Relaxed structures: Fm-3m LiBr(100) on I-42d CuInS2(110)

6 cells of LiBr(100) on 2 of CuInS2(110), with [011] along [1-10]; the film is strained by +1.0% and −3.8% in the plane and +1.1% along its normal. The learned potential PET-MAD placed the film on the substrate, for up to three pairs of terminations. DFT then relaxed up to 6 Å on each side of the interface, with the rest of the substrate held and the rest of the film rigid, and the same atoms of each slab alone.

The interface (42 Br, 24 Cu, 24 In, 42 Li and 48 S atoms), relaxed in r2SCAN+rVV10:
180
Lattice="4.4591 6.3681 0 -9.0945 6.3681 0 0 0 56" pbc="T T F"
S 1.046 3.769 7.588
S -1.272 10.137 7.588
S -1.075 0.843 7.712
S -3.393 7.211 7.712
In -5.427 5.997 8.321
In 1.35 5.997 8.321
Cu -0.854 2.984 8.389
Cu -3.172 9.352 8.389
Cu -4.719 3.312 9.57
Cu 2.058 3.312 9.57
S -2.435 3.916 9.658
In -9.027 6.399 9.737
In -2.251 6.399 9.737
S -4.753 10.284 9.658
S -6.765 7.344 9.877
S 0.012 7.344 9.877
S -5.639 4.064 11.563
S 1.138 4.064 11.563
In -1.183 3.179 11.672
Cu -5.688 6.367 11.672
Cu 1.089 6.367 11.672
In -3.501 9.547 11.672
S -3.504 7.072 11.797
S 3.273 7.072 11.797
S -6.908 7.072 13.509
S -0.131 7.072 13.509
Cu 0 0 13.622
In -4.547 3.184 13.622
In 2.229 3.184 13.622
Cu -2.318 6.368 13.622
S -2.231 4.072 13.735
S -4.549 10.441 13.735
S -1.072 0.888 15.453
S -3.39 7.256 15.453
Cu -1.159 3.184 15.565
In -5.706 6.368 15.565
In 1.071 6.368 15.565
Cu -3.477 9.552 15.565
S 1.028 3.888 15.678
S -1.29 10.256 15.678
S -2.36 3.888 17.396
S -4.678 10.256 17.396
In 0 0 17.509
Cu -4.547 3.184 17.509
Cu 2.23 3.184 17.509
In -2.318 6.368 17.509
S -6.778 7.256 17.622
S -0.001 7.257 17.622
S -5.619 4.072 19.34
S 1.157 4.073 19.34
In -1.159 3.184 19.452
Cu -5.706 6.368 19.452
Cu 1.071 6.368 19.452
In -3.477 9.552 19.452
S -3.519 7.072 19.565
S 3.257 7.072 19.565
S -6.908 7.072 21.283
S -0.131 7.072 21.283
Cu 0 0 21.396
In -4.547 3.184 21.396
In 2.23 3.184 21.396
Cu -2.318 6.368 21.396
S -2.231 4.072 21.509
S -4.549 10.441 21.509
S -1.072 0.888 23.227
S -3.39 7.256 23.227
Cu -1.159 3.184 23.339
In -5.706 6.368 23.339
In 1.071 6.368 23.339
Cu -3.477 9.552 23.339
S 1.028 3.888 23.452
S -1.29 10.256 23.452
S -4.723 10.283 25.136
S -2.325 3.857 25.185
In -2.293 6.334 25.247
Cu -0.039 9.504 25.233
Cu 2.18 3.233 25.345
In 4.422 6.392 25.304
S 0.018 7.221 25.425
S -6.821 7.296 25.369
S -5.606 4.11 26.998
In -3.413 9.539 27.1
S 1.157 4.109 27.225
Cu -5.79 6.382 27.201
S -3.6 7.084 27.221
In -1.158 3.207 27.294
Cu 0.958 6.406 27.402
S 3.179 7.091 27.369
Cu -8.781 6.202 28.615
Cu -2.093 6.279 28.622
In -6.616 9.265 28.935
In -0.055 9.47 28.953
S -6.771 6.895 29.17
S -4.453 10.397 29.174
S -2.316 4.152 29.268
S -0.164 7.091 29.268
Br -5.671 3.971 31.344
Li -6.183 6.671 31.571
Br -3.529 7.202 31.741
Li -0.819 7.483 31.692
Li -3.927 9.867 31.655
Br -6.679 9.424 31.839
Li -2.958 4.559 31.971
Br 1.749 8.259 32.143
Br -4.372 12.528 32.058
Br -0.446 5.017 32.201
Li -0.19 2.383 32.274
Li 2.123 5.715 32.255
Li -3.534 7.215 34.49
Br -6.144 6.66 34.637
Br -3.919 9.841 34.627
Br -3.186 4.566 34.719
Br -0.935 7.77 34.728
Li 1.682 8.275 34.738
Li -4.305 12.493 34.677
Br -0.076 2.418 34.847
Li -0.521 5.111 34.776
Br 2.145 5.585 34.841
Li -6.54 9.298 34.836
Li -1.317 10.381 34.891
Li -0.102 2.425 37.5
Li -3.133 4.548 37.5
Br -0.503 5.078 37.5
Li 2.128 5.609 37.5
Li -6.165 6.67 37.5
Br -3.534 7.201 37.5
Li -0.904 7.732 37.5
Br 1.727 8.262 37.5
Br -6.566 9.323 37.5
Li -3.935 9.854 37.5
Br -1.305 10.385 37.5
Br -4.336 12.508 37.5
Br -0.102 2.425 40.251
Br -3.133 4.548 40.251
Li -0.503 5.078 40.251
Br 2.128 5.609 40.251
Br -6.165 6.67 40.251
Li -3.534 7.201 40.251
Br -0.904 7.732 40.251
Li 1.727 8.262 40.251
Li -6.566 9.323 40.251
Br -3.935 9.854 40.251
Li -1.305 10.385 40.251
Li -4.336 12.508 40.251
Li -0.102 2.425 43.002
Li -3.133 4.548 43.002
Br -0.503 5.078 43.002
Li 2.128 5.609 43.002
Li -6.165 6.67 43.002
Br -3.534 7.201 43.002
Li -0.904 7.732 43.002
Br 1.727 8.262 43.002
Br -6.566 9.323 43.002
Li -3.935 9.854 43.002
Br -1.305 10.385 43.002
Br -4.336 12.508 43.002
Br -0.097 2.426 45.707
Br -3.128 4.549 45.707
Br 2.133 5.61 45.707
Br -6.16 6.671 45.707
Br -0.899 7.733 45.707
Br -3.93 9.856 45.707
Li -2.718 1.904 45.793
Li -5.75 4.027 45.793
Li -0.489 5.088 45.793
Li -8.781 6.149 45.793
Li -3.52 7.21 45.793
Li -6.552 9.333 45.793
Li -0.102 2.427 48.278
Li -3.134 4.55 48.278
Li 2.127 5.611 48.278
Li -6.165 6.673 48.278
Li -0.904 7.734 48.278
Li -3.936 9.857 48.278
Br -0.504 5.077 48.523
Br -3.536 7.2 48.523
Br 1.725 8.261 48.523
Br -6.567 9.322 48.523
Br -1.306 10.384 48.523
Br -4.338 12.507 48.523

The strained slab of Fm-3m LiBr(100) alone (42 Br and 42 Li atoms), relaxed in r2SCAN+rVV10:
84
Lattice="4.4591 6.3681 0 -9.0945 6.3681 0 0 0 30.24" pbc="T T F"
Br -0.523 5.095 6.847
Br -3.554 7.215 6.844
Br 1.711 8.274 6.844
Br -6.582 9.339 6.846
Br -1.321 10.396 6.844
Br -4.351 12.522 6.846
Li -0.121 2.435 7.098
Li -3.158 4.561 7.098
Li 2.113 5.617 7.099
Li -6.182 6.685 7.096
Li -0.92 7.727 7.095
Li -3.951 9.87 7.095
Li -0.523 5.097 9.565
Li -3.553 7.22 9.558
Li 1.711 8.275 9.565
Li -6.582 9.342 9.569
Li -1.323 10.401 9.553
Li -4.345 12.528 9.564
Br -0.122 2.438 9.667
Br -3.154 4.559 9.665
Br 2.105 5.623 9.667
Br -6.182 6.684 9.665
Br -0.926 7.745 9.666
Br -3.956 9.87 9.666
Li -0.122 2.437 12.373
Li -3.154 4.56 12.373
Br -0.523 5.09 12.373
Li 2.107 5.621 12.373
Li -6.185 6.682 12.373
Br -3.555 7.213 12.373
Li -0.924 7.744 12.373
Br 1.706 8.274 12.373
Br -6.586 9.336 12.373
Li -3.956 9.866 12.373
Br -1.325 10.397 12.373
Br -4.357 12.52 12.373
Br -0.122 2.437 15.124
Br -3.154 4.56 15.124
Li -0.523 5.09 15.124
Br 2.107 5.621 15.124
Br -6.185 6.682 15.124
Li -3.555 7.213 15.124
Br -0.924 7.744 15.124
Li 1.706 8.274 15.124
Li -6.586 9.336 15.124
Br -3.956 9.866 15.124
Li -1.325 10.397 15.124
Li -4.357 12.52 15.124
Li -0.122 2.437 17.875
Li -3.154 4.56 17.875
Br -0.523 5.09 17.875
Li 2.107 5.621 17.875
Li -6.185 6.682 17.875
Br -3.555 7.213 17.875
Li -0.924 7.744 17.875
Br 1.706 8.274 17.875
Br -6.586 9.336 17.875
Li -3.956 9.866 17.875
Br -1.325 10.397 17.875
Br -4.357 12.52 17.875
Br -0.118 2.438 20.58
Br -3.149 4.561 20.58
Br 2.112 5.622 20.58
Br -6.181 6.684 20.58
Br -0.92 7.745 20.58
Br -3.951 9.868 20.58
Li -0.509 5.1 20.666
Li -3.541 7.223 20.666
Li 1.72 8.284 20.666
Li -6.572 9.345 20.666
Li -1.311 10.407 20.666
Li -4.343 12.529 20.666
Li -0.123 2.439 23.151
Li -3.155 4.562 23.151
Li 2.106 5.624 23.151
Li -6.186 6.685 23.151
Li -0.925 7.746 23.151
Li -3.957 9.869 23.151
Br -0.525 5.089 23.396
Br -3.557 7.212 23.396
Br 1.704 8.273 23.396
Br -6.588 9.335 23.396
Br -1.327 10.396 23.396
Br -4.359 12.519 23.396
